Relaxed surfaces of AgAlP2S6 (C2)

Miller indices refer to the conventional cell with roughly a = 6.1 Å, b = 10.5 Å, c = 7.4 Å, beta = 105.6°. A slab's termination, or an adsorbate's site, needn't be the most stable one. Unless it was free, the lattice is the bulk crystal's, which may come from another functional.

A (001) slab (2 Ag, 2 Al, 4 P and 12 S atoms), relaxed in r2SCAN+rVV10:
20
Lattice="6.0304 0 0 3.0152 5.2263 0 0 0 24.1363" pbc="T T F"
S 0.261 0.041 7.206
S 2.908 1.874 7.211
S 6.031 3.252 7.21
P 4.071 3.466 7.731
Al 1.054 1.72 8.822
Ag 7.081 5.208 8.834
P 4.073 3.466 9.927
S 5.237 1.87 10.436
S 2.108 3.248 10.437
S 1.843 0.045 10.453
S 4.338 0.045 13.683
S 6.975 1.87 13.701
S 4.073 3.248 13.7
P 2.109 3.466 14.21
Al 5.128 1.72 15.314
Ag 5.131 5.208 15.302
P 2.111 3.466 16.405
S 5.92 0.041 16.93
S 3.274 1.874 16.925
S 6.182 3.252 16.926

A (001) slab (3 Ag, 3 Al, 6 P and 18 S atoms), relaxed in r2SCAN+rVV10 with the first 10 atoms held:
30
Lattice="6.0304 0 0 3.0152 5.2263 0 0 0 30.5821" pbc="T T F"
S 4.327 0.057 13.646
S 6.972 1.854 13.67
S 4.091 3.255 13.668
P 2.109 3.467 14.184
Al 5.126 1.715 15.291
Ag 5.126 5.21 15.291
P 2.113 3.467 16.398
S 5.926 0.057 16.936
S 3.281 1.854 16.912
S 6.162 3.255 16.914
S 0.261 0.041 7.206
S 2.908 1.874 7.211
S 6.031 3.252 7.21
P 4.071 3.466 7.731
Al 1.054 1.72 8.822
Ag 7.081 5.208 8.834
P 4.073 3.466 9.927
S 5.237 1.87 10.436
S 2.108 3.248 10.437
S 1.843 0.045 10.453
S 2.379 0.045 20.129
S 5.016 1.87 20.147
S 2.114 3.248 20.145
P 6.179 3.466 20.655
Ag 3.171 5.208 21.748
Al 3.168 1.72 21.76
P 6.181 3.466 22.851
S 3.961 0.041 23.376
S 1.314 1.874 23.371
S 4.222 3.252 23.372
